Relaxed structures from a DFT study of an adlayer of C6H6 on Si-terminated C54-TiSi2(111)

They can include metastable forms and reference structures, such as a clean host or a free molecule. Learned potentials proposed many of the starting structures, and made any amorphous part.

A slab (C42H42Si64Ti32), relaxed in rev-vdW-DF2 with the first 40 atoms held:
180
Lattice="13.9682 0 0 -5.9337 13.0041 0 0 0 25" pbc="T T F"
Si 10.981 0.555 6
Si 1.509 2.181 6
Si 6.006 3.806 6
Si 10.502 5.432 6
Si 1.03 7.057 6
Si 5.526 8.683 6
Si -3.946 10.308 6
Si 0.551 11.934 6
Si 8.08 1.548 6.934
Si -1.392 3.174 6.934
Si 3.104 4.799 6.934
Si 7.601 6.425 6.934
Si -1.871 8.05 6.934
Si 2.625 9.676 6.934
Si 7.122 11.301 6.934
Si -2.35 12.927 6.934
Ti 13.449 0.798 7.256
Ti 3.977 2.423 7.256
Ti 8.473 4.049 7.256
Ti -0.999 5.674 7.256
Ti 3.498 7.3 7.256
Ti 7.994 8.925 7.256
Ti -1.478 10.551 7.256
Ti 3.019 12.176 7.256
Ti 6.051 0.165 8.19
Ti 10.548 1.791 8.19
Ti 1.076 3.416 8.19
Ti 5.572 5.042 8.19
Ti 10.068 6.667 8.19
Ti 0.597 8.293 8.19
Ti 5.093 9.918 8.19
Ti -4.379 11.544 8.19
Si 1.948 1.04 8.512
Si 6.445 2.666 8.512
Si 10.941 4.291 8.512
Si 1.469 5.917 8.512
Si 5.965 7.542 8.512
Si -3.506 9.168 8.512
Si 0.99 10.793 8.512
Si 5.486 12.419 8.512
Si 8.482 0.466 9.442
Si 12.993 2.085 9.443
Si 3.018 8.594 9.444
Si -1.966 11.851 9.44
Si 3.503 3.694 9.468
Si 8.008 5.321 9.48
Si -1.484 6.971 9.458
Si 7.544 10.213 9.451
Si 4.344 1.292 9.725
Si 8.839 2.912 9.714
Si -0.661 4.549 9.726
Si 3.843 6.167 9.745
Si -1.137 9.417 9.715
Si 3.346 11.066 9.742
Si 7.878 12.664 9.734
Si 8.335 7.78 9.756
Si 1.408 2.226 10.494
Si 5.904 3.878 10.478
Si 10.432 5.507 10.533
Si 0.949 7.124 10.511
Si 5.466 8.778 10.536
Si -4.027 10.378 10.518
Si 0.476 12.082 10.531
Si 10.932 0.665 10.583
Ti 6.81 1.558 11.132
Ti 11.31 3.152 11.074
Ti 1.773 4.729 11.134
Ti 6.278 6.355 11.15
Ti 1.284 9.618 11.096
Ti 5.882 11.257 11.121
Ti -3.18 7.987 11.165
Ti -3.647 12.876 11.198
Ti 13.37 0.97 11.844
Ti -1.562 10.685 11.846
Ti 3.911 2.538 11.866
Ti 8.43 4.125 11.873
Ti -1.051 5.852 11.862
Ti 3.445 7.472 11.868
Ti 7.969 9.098 11.893
Ti 2.985 12.252 12.047
Si 9.325 1.776 12.215
Si 4.767 0.214 12.26
Si 3.733 9.945 12.327
Si -0.465 3.475 12.555
Si 3.955 5.047 12.657
Si 8.593 6.663 12.661
Si -0.922 8.315 12.67
Si 8.081 11.627 12.702
Si 1.586 2.215 12.823
Si 6.06 3.886 12.799
Si 0.557 11.583 12.821
Si 11.156 0.132 12.933
Si 10.574 5.165 12.902
Si 1.115 6.866 12.859
Si 5.66 8.348 12.888
Si -3.857 10.24 12.893
H -1.433 10.823 13.752
H 3.38 7.665 13.864
H 2.331 12.975 13.899
H 13.288 1.121 13.972
H 7.659 9.309 14.08
C 2.988 10.89 14.106
C 2.54 6.954 14.209
H -2.661 8.081 14.233
C -2.334 10.24 14.191
C 1.883 11.948 14.156
C 12.504 0.361 14.317
C -1.107 3.947 14.347
H -1.445 6.075 14.294
C 6.976 8.431 14.322
H 2.485 9.912 14.291
C -2.073 5.148 14.383
C 3.256 5.599 14.42
C -1.828 8.796 14.409
C 7.95 7.239 14.455
C 7.38 12.059 14.507
H 12.245 3.041 14.556
H 2.511 4.796 14.615
H 6.708 11.191 14.677
H 7.4 6.342 14.821
H 6.965 1.897 14.997
H 5.011 10.872 15.057
C 3.97 11.155 15.195
H -2.945 12.081 15.268
H 0.885 3.651 15.354
H 8.655 3.653 15.441
H 9.999 7.284 15.396
C -2.516 11.085 15.407
C -0.121 4.069 15.47
C 2.123 7.633 15.488
C 8.977 7.648 15.478
H 1.278 8.326 15.491
C 1.331 12.136 15.543
C 11.989 0.945 15.608
H 11.039 1.488 15.627
H 5.034 4.949 15.612
C 4.208 5.666 15.571
C 6.408 8.789 15.68
C 8.275 12.147 15.693
H 0.289 12.441 15.668
C 11.265 5.184 15.761
C -1.264 8.531 15.752
H 5.346 9.003 15.805
H -4.884 11.419 15.784
C 6.862 2.535 15.877
H 10.206 5.406 15.889
H -0.811 7.55 15.928
C 7.813 3.527 16.128
C 3.554 11.648 16.386
H 5.026 1.603 16.53
C 8.642 8.422 16.537
C 4.012 6.537 16.585
C 2.861 7.428 16.6
C -2.035 10.692 16.607
C 2.16 11.979 16.598
C 13.957 0.005 16.706
C 12.741 0.805 16.719
C 5.776 2.371 16.738
C -0.522 4.577 16.658
C 7.257 8.812 16.729
C -1.918 4.94 16.833
C -1.359 9.416 16.772
C 7.677 4.357 17.243
H 4.271 11.788 17.198
H 9.397 8.692 17.28
H 8.411 5.143 17.436
H 4.702 6.548 17.432
H 0.165 4.626 17.506
H 2.6 7.944 17.528
H -2.136 11.352 17.472
H 0.639 0.018 17.585
H 1.79 12.141 17.613
H 12.416 1.255 17.661
H 6.903 9.088 17.726
H 11.631 4.984 17.842
H -0.948 9.162 17.752
C 5.642 3.198 17.855
C 6.592 4.19 18.107
H 4.787 3.079 18.523
H 6.484 4.841 18.977

A slab (C42H42Si64Ti32), relaxed in rev-vdW-DF2 with the first 40 atoms held:
180
Lattice="13.9682 0 0 -5.9337 13.0041 0 0 0 25" pbc="T T F"
Si 10.981 0.555 6
Si 1.509 2.181 6
Si 6.006 3.806 6
Si 10.502 5.432 6
Si 1.03 7.057 6
Si 5.526 8.683 6
Si -3.946 10.308 6
Si 0.551 11.934 6
Si 8.08 1.548 6.934
Si -1.392 3.174 6.934
Si 3.104 4.799 6.934
Si 7.601 6.425 6.934
Si -1.871 8.05 6.934
Si 2.625 9.676 6.934
Si 7.122 11.301 6.934
Si -2.35 12.927 6.934
Ti 13.449 0.798 7.256
Ti 3.977 2.423 7.256
Ti 8.473 4.049 7.256
Ti -0.999 5.674 7.256
Ti 3.498 7.3 7.256
Ti 7.994 8.925 7.256
Ti -1.478 10.551 7.256
Ti 3.019 12.176 7.256
Ti 6.051 0.165 8.19
Ti 10.548 1.791 8.19
Ti 1.076 3.416 8.19
Ti 5.572 5.042 8.19
Ti 10.068 6.667 8.19
Ti 0.597 8.293 8.19
Ti 5.093 9.918 8.19
Ti -4.379 11.544 8.19
Si 1.948 1.04 8.512
Si 6.445 2.666 8.512
Si 10.941 4.291 8.512
Si 1.469 5.917 8.512
Si 5.965 7.542 8.512
Si -3.506 9.168 8.512
Si 0.99 10.793 8.512
Si 5.486 12.419 8.512
Si 8.482 0.466 9.442
Si 12.993 2.084 9.443
Si 3.018 8.594 9.444
Si -1.966 11.851 9.44
Si 3.503 3.694 9.468
Si 8.008 5.32 9.48
Si -1.483 6.971 9.458
Si 7.544 10.213 9.451
Si 4.344 1.292 9.725
Si 8.839 2.911 9.714
Si -0.661 4.549 9.726
Si 3.843 6.167 9.745
Si -1.137 9.417 9.715
Si 3.346 11.066 9.742
Si 7.878 12.664 9.733
Si 8.335 7.78 9.756
Si 1.408 2.226 10.494
Si 5.905 3.878 10.478
Si 10.433 5.507 10.534
Si 0.949 7.124 10.511
Si 5.466 8.778 10.535
Si -4.026 10.378 10.518
Si 0.476 12.082 10.531
Si 10.932 0.665 10.582
Ti 6.81 1.557 11.132
Ti 11.31 3.151 11.075
Ti 1.773 4.729 11.135
Ti 6.278 6.355 11.149
Ti 1.284 9.617 11.097
Ti 5.883 11.256 11.121
Ti -3.18 7.987 11.164
Ti -3.647 12.876 11.198
Ti 13.37 0.969 11.844
Ti -1.562 10.685 11.845
Ti 3.911 2.538 11.866
Ti 8.43 4.124 11.873
Ti -1.051 5.852 11.862
Ti 3.445 7.471 11.868
Ti 7.97 9.097 11.892
Ti 2.985 12.252 12.047
Si 9.325 1.776 12.215
Si 4.767 0.214 12.261
Si 3.734 9.945 12.327
Si -0.465 3.474 12.557
Si 3.954 5.046 12.657
Si 8.594 6.662 12.658
Si -0.923 8.315 12.67
Si 8.083 11.626 12.7
Si 1.586 2.215 12.823
Si 6.06 3.886 12.799
Si 0.557 11.582 12.821
Si 11.157 0.133 12.933
Si 10.576 5.16 12.903
Si 1.116 6.868 12.859
Si 5.66 8.35 12.887
Si -3.856 10.235 12.893
H -1.434 10.822 13.752
H 3.384 7.661 13.864
H 2.332 12.974 13.898
H 13.292 1.118 13.973
H 7.658 9.308 14.083
C 2.989 10.889 14.107
C 2.542 6.953 14.209
H -2.658 8.078 14.238
C -2.335 10.238 14.191
C 1.883 11.947 14.155
C 12.506 0.358 14.316
H -1.44 6.07 14.29
C 6.976 8.43 14.323
H 2.487 9.911 14.29
C -1.104 3.943 14.351
C -2.07 5.144 14.384
C 3.251 5.594 14.42
C -1.826 8.795 14.41
C 7.95 7.237 14.452
C 7.379 12.054 14.504
H 12.249 3.037 14.562
H 2.503 4.794 14.608
H 6.703 11.188 14.665
H 7.398 6.34 14.816
H 6.956 1.891 15.015
H 5.011 10.868 15.061
C 3.97 11.153 15.196
H -2.954 12.077 15.268
H 0.887 3.648 15.357
H 8.619 3.68 15.421
H 10 7.283 15.392
C -2.518 11.083 15.407
C -0.117 4.069 15.472
C 2.128 7.634 15.488
C 8.976 7.644 15.476
H 1.288 8.333 15.489
C 1.331 12.137 15.542
C 11.992 0.941 15.609
H 11.045 1.49 15.627
H 5.016 4.927 15.62
C 4.198 5.652 15.575
C 6.407 8.782 15.681
C 8.269 12.132 15.694
H 0.29 12.443 15.666
C 11.27 5.187 15.762
C -1.256 8.533 15.751
H 5.345 8.996 15.806
H -4.894 11.4 15.785
C 6.855 2.533 15.893
H 10.211 5.408 15.891
H -0.799 7.554 15.926
C 7.79 3.544 16.122
C 3.554 11.649 16.386
C 8.64 8.412 16.538
H 5.048 1.569 16.582
C 4.006 6.525 16.589
C 2.863 7.425 16.601
C -2.031 10.693 16.606
C 2.16 11.982 16.597
C 12.74 0.793 16.721
C -0.516 4.584 16.658
C 7.255 8.801 16.731
C 8.017 12.99 16.71
C 5.786 2.353 16.772
C -1.911 4.949 16.834
C -1.35 9.42 16.77
C 7.656 4.38 17.232
H 4.271 11.79 17.198
H 9.395 8.682 17.282
H 8.377 5.182 17.408
H 4.692 6.529 17.439
H 0.173 4.638 17.504
H 2.603 7.943 17.528
H -2.133 11.354 17.471
H 1.791 12.149 17.611
H -5.305 12.996 17.592
H 12.414 1.242 17.664
H 6.901 9.074 17.729
H -0.934 9.169 17.748
H 11.639 4.997 17.843
C 5.653 3.187 17.885
C 6.588 4.199 18.114
H 4.812 3.056 18.568
H 6.481 4.855 18.98

A slab (C42H42Si64Ti32), relaxed in rev-vdW-DF2 with the first 40 atoms held:
180
Lattice="13.9682 0 0 -5.9337 13.0041 0 0 0 25" pbc="T T F"
Si 10.981 0.555 6
Si 1.509 2.181 6
Si 6.006 3.806 6
Si 10.502 5.432 6
Si 1.03 7.057 6
Si 5.526 8.683 6
Si -3.946 10.308 6
Si 0.551 11.934 6
Si 8.08 1.548 6.934
Si -1.392 3.174 6.934
Si 3.104 4.799 6.934
Si 7.601 6.425 6.934
Si -1.871 8.05 6.934
Si 2.625 9.676 6.934
Si 7.122 11.301 6.934
Si -2.35 12.927 6.934
Ti 13.449 0.798 7.256
Ti 3.977 2.423 7.256
Ti 8.473 4.049 7.256
Ti -0.999 5.674 7.256
Ti 3.498 7.3 7.256
Ti 7.994 8.925 7.256
Ti -1.478 10.551 7.256
Ti 3.019 12.176 7.256
Ti 6.051 0.165 8.19
Ti 10.548 1.791 8.19
Ti 1.076 3.416 8.19
Ti 5.572 5.042 8.19
Ti 10.068 6.667 8.19
Ti 0.597 8.293 8.19
Ti 5.093 9.918 8.19
Ti -4.379 11.544 8.19
Si 1.948 1.04 8.512
Si 6.445 2.666 8.512
Si 10.941 4.291 8.512
Si 1.469 5.917 8.512
Si 5.965 7.542 8.512
Si -3.506 9.168 8.512
Si 0.99 10.793 8.512
Si 5.486 12.419 8.512
Si 8.492 0.467 9.441
Si 3.008 8.588 9.431
Si 7.543 10.203 9.427
Si -1.942 11.844 9.423
Si 12.998 2.082 9.457
Si 3.508 3.681 9.47
Si 8.002 5.319 9.476
Si -1.484 6.972 9.453
Si 4.356 1.289 9.711
Si 8.841 2.918 9.709
Si -0.651 4.549 9.731
Si 3.839 6.157 9.735
Si -1.142 9.425 9.724
Si 3.341 11.056 9.732
Si 7.842 12.671 9.713
Si 8.33 7.784 9.754
Si 1.415 2.218 10.495
Si 5.916 3.886 10.478
Si 10.428 5.523 10.519
Si 0.945 7.113 10.512
Si 5.444 8.757 10.506
Si -4.007 10.407 10.547
Si 10.957 0.682 10.624
Si 0.497 12.082 10.585
Ti 11.289 3.182 11.049
Ti 6.824 1.567 11.107
Ti 1.775 4.727 11.135
Ti 6.274 6.362 11.148
Ti -3.192 7.994 11.138
Ti 1.286 9.597 11.086
Ti 5.856 11.223 11.082
Ti -3.561 12.883 11.135
Ti 3.936 2.507 11.862
Ti 8.449 4.118 11.874
Ti -1.035 5.849 11.865
Ti 3.439 7.451 11.855
Ti 7.948 9.088 11.897
Ti -1.603 10.684 11.885
Ti 13.379 0.901 11.982
Ti 2.91 12.231 12.016
Si 9.338 1.747 12.208
Si 4.836 0.181 12.273
Si 3.693 9.935 12.307
Si 8.267 11.61 12.272
Si -0.456 3.465 12.56
Si 3.989 5.027 12.626
Si 8.593 6.667 12.633
Si -0.937 8.312 12.611
Si 1.613 2.256 12.813
Si 6.082 3.85 12.802
Si 5.616 8.425 12.848
Si 10.59 5.19 12.879
Si 1.146 6.897 12.876
Si -3.845 10.028 12.942
Si 0.557 11.396 12.885
Si 5.14 12.867 12.931
H 12.623 1.61 13.618
H 3.49 7.589 13.825
H 2.281 12.932 13.838
H -1.609 10.82 13.951
C 12.395 0.571 14.12
H -1.324 6.113 14.128
H 7.553 9.415 14.114
C 3.064 10.879 14.079
C 7.721 12.722 14.065
C 2.626 6.924 14.212
C 1.907 11.885 14.159
C -2.004 5.229 14.308
C 6.919 8.493 14.294
H 2.608 9.893 14.332
C -2.422 10.088 14.302
C -1.091 3.992 14.35
C 3.261 5.526 14.393
C 7.926 7.326 14.402
H -2.479 7.9 14.367
C -1.722 8.712 14.404
H 7.438 11.684 14.364
H 2.468 4.753 14.487
H 1.794 0.037 14.739
H 12.225 3.142 14.658
H 7.375 6.426 14.766
H 5.152 10.93 14.907
C 0.745 0.235 14.974
H 7.233 1.909 15.047
C 4.112 11.214 15.089
H 0.91 3.689 15.329
H 9.975 7.524 15.336
H 8.827 3.773 15.392
C -0.07 4.166 15.435
C 12.014 1.005 15.502
C 2.325 7.644 15.495
C 8.919 7.757 15.451
H 1.608 8.468 15.494
H 4.881 4.624 15.629
C 4.154 5.442 15.584
C -0.913 8.543 15.632
C -2.804 10.682 15.631
C 1.45 12.111 15.571
H 10.971 1.261 15.706
C 11.387 5.434 15.691
H -0.264 7.665 15.692
C 6.289 8.738 15.653
H -3.64 11.377 15.697
H 10.344 5.715 15.827
H 5.219 8.926 15.75
H 0.411 12.398 15.755
C 7.125 2.557 15.919
C 0.398 0.87 16.123
C 8.021 3.61 16.114
C 3.742 11.719 16.294
C 12.977 1.12 16.447
C -0.404 4.806 16.579
C 4.033 6.301 16.619
C 3.017 7.341 16.615
C 8.507 8.416 16.558
C 2.352 12.02 16.575
H 5.381 1.526 16.669
C 7.095 8.705 16.735
C -1.037 9.365 16.699
C -2.087 10.37 16.732
H 1.172 1.205 16.817
C 6.088 2.344 16.828
C -1.773 5.256 16.759
H 4.493 11.891 17.07
C 7.878 4.454 17.217
H 9.229 8.708 17.325
H 0.317 4.907 17.394
H 8.568 5.287 17.365
H 12.716 1.463 17.451
H 4.685 6.2 17.489
H 2.826 7.902 17.535
H -0.431 9.199 17.593
H 2.044 12.217 17.604
H 6.693 8.887 17.735
H -2.344 10.829 17.691
H -2.156 5.419 17.771
C 5.945 3.186 17.933
C 6.84 4.241 18.126
H 5.128 3.027 18.639
H 6.726 4.903 18.987

A slab (C48H48Si64Ti32), relaxed in rev-vdW-DF2 with the first 40 atoms held:
192
Lattice="13.9682 0 0 -5.9337 13.0041 0 0 0 25" pbc="T T F"
Si 10.981 0.555 6
Si 1.509 2.181 6
Si 6.006 3.806 6
Si 10.502 5.432 6
Si 1.03 7.057 6
Si 5.526 8.683 6
Si -3.946 10.308 6
Si 0.551 11.934 6
Si 8.08 1.548 6.934
Si -1.392 3.174 6.934
Si 3.104 4.799 6.934
Si 7.601 6.425 6.934
Si -1.871 8.05 6.934
Si 2.625 9.676 6.934
Si 7.122 11.301 6.934
Si -2.35 12.927 6.934
Ti 13.449 0.798 7.256
Ti 3.977 2.423 7.256
Ti 8.473 4.049 7.256
Ti -0.999 5.674 7.256
Ti 3.498 7.3 7.256
Ti 7.994 8.925 7.256
Ti -1.478 10.551 7.256
Ti 3.019 12.176 7.256
Ti 6.051 0.165 8.19
Ti 10.548 1.791 8.19
Ti 1.076 3.416 8.19
Ti 5.572 5.042 8.19
Ti 10.068 6.667 8.19
Ti 0.597 8.293 8.19
Ti 5.093 9.918 8.19
Ti -4.379 11.544 8.19
Si 1.948 1.04 8.512
Si 6.445 2.666 8.512
Si 10.941 4.291 8.512
Si 1.469 5.917 8.512
Si 5.965 7.542 8.512
Si -3.506 9.168 8.512
Si 0.99 10.793 8.512
Si 5.486 12.419 8.512
Si 8.465 0.465 9.448
Si 12.979 2.112 9.431
Si -1.486 6.968 9.448
Si 3.028 8.614 9.431
Si 3.491 3.721 9.458
Si 7.997 5.329 9.477
Si 7.509 10.223 9.458
Si -1.954 11.832 9.477
Si -0.637 4.556 9.729
Si 3.842 6.162 9.729
Si 8.336 7.794 9.75
Si 3.381 11.058 9.729
Si 7.859 12.663 9.729
Si 4.319 1.292 9.75
Si 8.804 2.925 9.75
Si -1.147 9.427 9.75
Si 10.92 0.648 10.522
Si 1.426 2.264 10.495
Si 5.897 3.857 10.472
Si 10.439 5.474 10.526
Si 0.969 7.15 10.523
Si 5.443 8.767 10.495
Si -4.054 10.359 10.472
Si 0.487 11.976 10.526
Ti 6.736 1.464 11.134
Ti 11.331 3.113 11.134
Ti 6.248 6.356 11.134
Ti -3.214 7.966 11.134
Ti 1.381 9.615 11.134
Ti -3.703 12.857 11.135
Ti 1.805 4.752 11.165
Ti 5.822 11.255 11.164
Ti 13.407 1.004 11.8
Ti 3.457 7.506 11.801
Ti 3.905 2.616 11.88
Ti -1.045 5.838 11.874
Ti 7.922 9.118 11.88
Ti 2.971 12.34 11.874
Ti 8.468 4.166 12.016
Ti -1.483 10.668 12.016
Si 9.226 1.822 12.287
Si -0.724 8.324 12.288
Si 4.523 0.233 12.607
Si 8.541 6.735 12.606
Si -0.425 3.47 12.696
Si 3.996 5.197 12.719
Si 3.593 9.972 12.695
Si 8.013 11.7 12.718
Si 1.577 2.064 12.85
Si 5.989 3.831 12.773
Si 5.594 8.565 12.849
Si -3.963 10.334 12.773
Si 11.114 0.275 12.91
Si 10.603 5.362 12.886
Si 1.163 6.776 12.91
Si 0.652 11.865 12.886
H -1.013 6.003 13.908
H 3.005 12.506 13.909
C 8.409 2.644 14.024
H 3.842 2.745 13.961
C -1.541 9.147 14.025
H 7.859 9.247 13.96
H 7.824 1.7 14.101
H -2.125 8.203 14.103
C 2.994 2.03 14.238
H 11.773 3.197 14.164
C 7.368 3.758 14.172
H 7.924 4.728 14.21
H 6.8 6.381 14.234
C 7.012 8.532 14.237
H 1.823 9.7 14.16
C -2.583 10.26 14.171
H -2.026 11.23 14.208
H -3.152 12.883 14.236
C 3.608 0.619 14.345
C -1.886 5.341 14.252
C 7.626 7.121 14.344
C 2.132 11.843 14.252
C -1.36 3.897 14.404
C 2.658 10.4 14.403
C 12.203 0.259 14.528
H 12.729 1.244 14.499
C 3.372 5.688 14.523
C 2.253 6.76 14.527
H 2.78 7.745 14.497
C 7.388 12.19 14.522
H 2.878 4.735 14.812
H 6.893 11.237 14.81
H 10.389 2.431 15.083
H 0.44 8.938 15.086
C 9.345 2.721 15.193
C -0.605 9.226 15.195
H 7.061 0.432 15.462
C 2.486 2.574 15.547
H 1.708 3.341 15.549
C 6.683 3.615 15.518
C -2.324 6.001 15.52
H -2.891 6.934 15.461
C 6.503 9.075 15.546
H 5.725 9.841 15.548
C -3.268 10.119 15.518
C 1.693 12.502 15.52
C 4.302 0.369 15.64
H 5.614 3.807 15.626
H 5.378 5.954 15.569
C 8.32 6.871 15.639
H -4.337 10.31 15.625
H -4.574 12.455 15.566
C 4.295 6.048 15.661
H 9.004 6.02 15.706
C -5.657 12.55 15.66
H -0.948 12.521 15.707
C -0.863 3.553 15.762
C 3.154 10.054 15.761
C 11.495 0.183 15.863
H 10.41 0.287 15.938
H -0.31 2.617 15.887
C 1.544 6.686 15.862
H 0.459 6.791 15.936
H 3.707 9.118 15.885
C 8.858 3.025 16.42
C -1.092 9.532 16.421
C 7.443 3.286 16.586
C -2.508 9.792 16.586
C 4.039 1.109 16.739
C 3.022 2.147 16.71
C -1.977 5.5 16.727
C 8.055 7.61 16.739
C 7.037 8.647 16.709
C 2.039 12 16.727
C -1.166 4.303 16.845
C 3.751 6.433 16.84
C 2.849 10.802 16.845
C 7.768 12.934 16.839
C 12.258 0.028 16.97
C 2.307 6.531 16.969
H 9.52 3.01 17.29
H -0.43 9.521 17.29
H 6.988 3.213 17.577
H -2.295 6.02 17.634
H -2.964 9.72 17.577
H 1.721 12.52 17.634
H 0.374 0.148 17.698
H 4.54 0.883 17.684
H 2.669 2.573 17.653
H 4.392 6.652 17.698
H 8.556 7.385 17.684
H 6.683 9.072 17.652
H -0.821 3.993 17.835
H 3.193 10.491 17.834
H 1.845 6.503 17.96
H 5.864 13.003 17.961

A slab (C48H48Si64Ti32), relaxed in rev-vdW-DF2 with the first 40 atoms held:
192
Lattice="13.9682 0 0 -5.9337 13.0041 0 0 0 25" pbc="T T F"
Si 10.981 0.555 6
Si 1.509 2.181 6
Si 6.006 3.806 6
Si 10.502 5.432 6
Si 1.03 7.057 6
Si 5.526 8.683 6
Si -3.946 10.308 6
Si 0.551 11.934 6
Si 8.08 1.548 6.934
Si -1.392 3.174 6.934
Si 3.104 4.799 6.934
Si 7.601 6.425 6.934
Si -1.871 8.05 6.934
Si 2.625 9.676 6.934
Si 7.122 11.301 6.934
Si -2.35 12.927 6.934
Ti 13.449 0.798 7.256
Ti 3.977 2.423 7.256
Ti 8.473 4.049 7.256
Ti -0.999 5.674 7.256
Ti 3.498 7.3 7.256
Ti 7.994 8.925 7.256
Ti -1.478 10.551 7.256
Ti 3.019 12.176 7.256
Ti 6.051 0.165 8.19
Ti 10.548 1.791 8.19
Ti 1.076 3.416 8.19
Ti 5.572 5.042 8.19
Ti 10.068 6.667 8.19
Ti 0.597 8.293 8.19
Ti 5.093 9.918 8.19
Ti -4.379 11.544 8.19
Si 1.948 1.04 8.512
Si 6.445 2.666 8.512
Si 10.941 4.291 8.512
Si 1.469 5.917 8.512
Si 5.965 7.542 8.512
Si -3.506 9.168 8.512
Si 0.99 10.793 8.512
Si 5.486 12.419 8.512
Si 8.483 0.486 9.432
Si 7.986 5.341 9.448
Si -1.468 6.988 9.432
Si -1.965 11.844 9.448
Si 12.963 2.095 9.458
Si 3.501 3.704 9.477
Si 3.013 8.597 9.458
Si 7.518 10.206 9.477
Si 8.835 2.93 9.729
Si -0.654 4.536 9.729
Si 3.84 6.168 9.75
Si -1.116 9.432 9.729
Si 3.363 11.038 9.728
Si 4.307 1.299 9.75
Si 8.325 7.801 9.75
Si 7.857 12.67 9.75
Si 10.898 0.638 10.495
Si 1.401 2.231 10.472
Si 5.942 3.848 10.526
Si 10.441 5.524 10.523
Si 0.947 7.141 10.495
Si 5.418 8.733 10.472
Si -4.009 10.35 10.526
Si 0.49 12.026 10.523
Ti 6.835 1.487 11.133
Ti 1.752 4.729 11.135
Ti 6.258 6.34 11.134
Ti -3.116 7.989 11.133
Ti 5.768 11.231 11.135
Ti -3.693 12.842 11.134
Ti 11.277 3.127 11.164
Ti 1.326 9.629 11.164
Ti -1.038 5.88 11.801
Ti 2.979 12.382 11.801
Ti 13.377 0.989 11.88
Ti 8.426 4.212 11.874
Ti 3.426 7.492 11.88
Ti -1.525 10.714 11.874
Ti 3.972 2.54 12.015
Ti 7.989 9.042 12.015
Si 4.73 0.196 12.288
Si 8.748 6.698 12.287
Si 4.044 5.108 12.606
Si 8.061 11.61 12.607
Si 9.048 1.843 12.694
Si -0.499 3.569 12.717
Si -0.903 8.346 12.693
Si 3.517 10.072 12.718
Si 1.493 2.202 12.773
Si 5.509 8.706 12.773
Si 11.05 0.438 12.85
Si 6.107 3.736 12.886
Si 10.635 5.152 12.909
Si 1.099 6.94 12.851
Si -3.844 10.238 12.886
Si 0.685 11.654 12.91
H 8.46 4.376 13.908
H -1.491 10.878 13.908
C 3.915 1.019 14.025
H 13.315 1.117 13.963
C 7.931 7.522 14.024
H 3.364 7.619 13.963
H 3.332 0.073 14.103
H 7.349 6.576 14.102
C 12.467 0.402 14.24
H 7.278 1.57 14.16
C 2.869 2.128 14.174
H 3.42 3.1 14.218
H 2.301 4.754 14.23
C 2.517 6.904 14.24
H -2.673 8.072 14.159
C 6.885 8.631 14.173
H 7.437 9.603 14.217
H 6.317 11.257 14.23
C 7.588 3.713 14.252
C 3.129 5.492 14.344
C -2.364 10.215 14.252
C 7.145 11.994 14.344
C 8.113 2.27 14.401
C -1.838 8.772 14.401
C -1.125 4.058 14.52
C -2.239 5.135 14.525
H -1.71 6.119 14.495
C 2.891 10.56 14.522
C 1.776 11.636 14.528
H 2.304 12.62 14.498
H 12.344 3.107 14.806
H 2.393 9.608 14.808
H 5.896 0.816 15.086
H 9.913 7.32 15.085
C 4.849 1.097 15.196
C 8.866 7.601 15.195
C 11.958 0.943 15.549
C 2.182 1.975 15.519
C 7.148 4.371 15.52
H 6.58 5.304 15.462
C 2.008 7.445 15.549
C 6.198 8.479 15.518
C -2.804 10.872 15.52
H -3.372 11.805 15.462
H 11.183 1.712 15.552
H 1.112 2.162 15.626
H 0.881 4.312 15.567
C 3.82 5.236 15.639
H 1.233 8.213 15.553
H 5.128 8.666 15.625
H 4.896 10.816 15.569
C 7.836 11.738 15.64
C -0.201 4.412 15.659
H 4.504 4.384 15.704
C 3.814 10.915 15.661
H 8.52 10.886 15.706
C 8.611 1.924 15.758
C -1.34 8.425 15.758
H 9.163 0.988 15.882
C 11.02 5.064 15.86
H 9.935 5.176 15.934
H -0.787 7.49 15.882
C 1.066 11.563 15.862
H -0.019 11.674 15.936
C 4.359 1.393 16.422
C 8.375 7.897 16.422
C 2.941 1.645 16.586
C 6.957 8.149 16.586
C 12.487 0.509 16.712
C 7.496 3.869 16.726
C 3.553 5.971 16.741
C 2.538 7.01 16.713
C -2.458 10.369 16.726
C 7.568 12.473 16.742
C 8.308 2.672 16.843
C -0.743 4.798 16.838
C -1.645 9.172 16.843
C 3.271 11.299 16.84
C -2.187 4.904 16.967
C 1.827 11.403 16.969
H 5.018 1.381 17.293
H 9.035 7.885 17.293
H 2.484 1.566 17.576
H 7.177 4.388 17.634
H 6.501 8.07 17.576
H -2.777 10.887 17.634
H 12.132 0.933 17.656
H -0.103 5.012 17.698
H 4.051 5.741 17.687
H 2.183 7.434 17.656
H 3.911 11.513 17.701
H 8.066 12.243 17.688
H 8.652 2.362 17.832
H -1.301 8.862 17.832
H 11.319 4.877 17.958
H 1.365 11.375 17.96
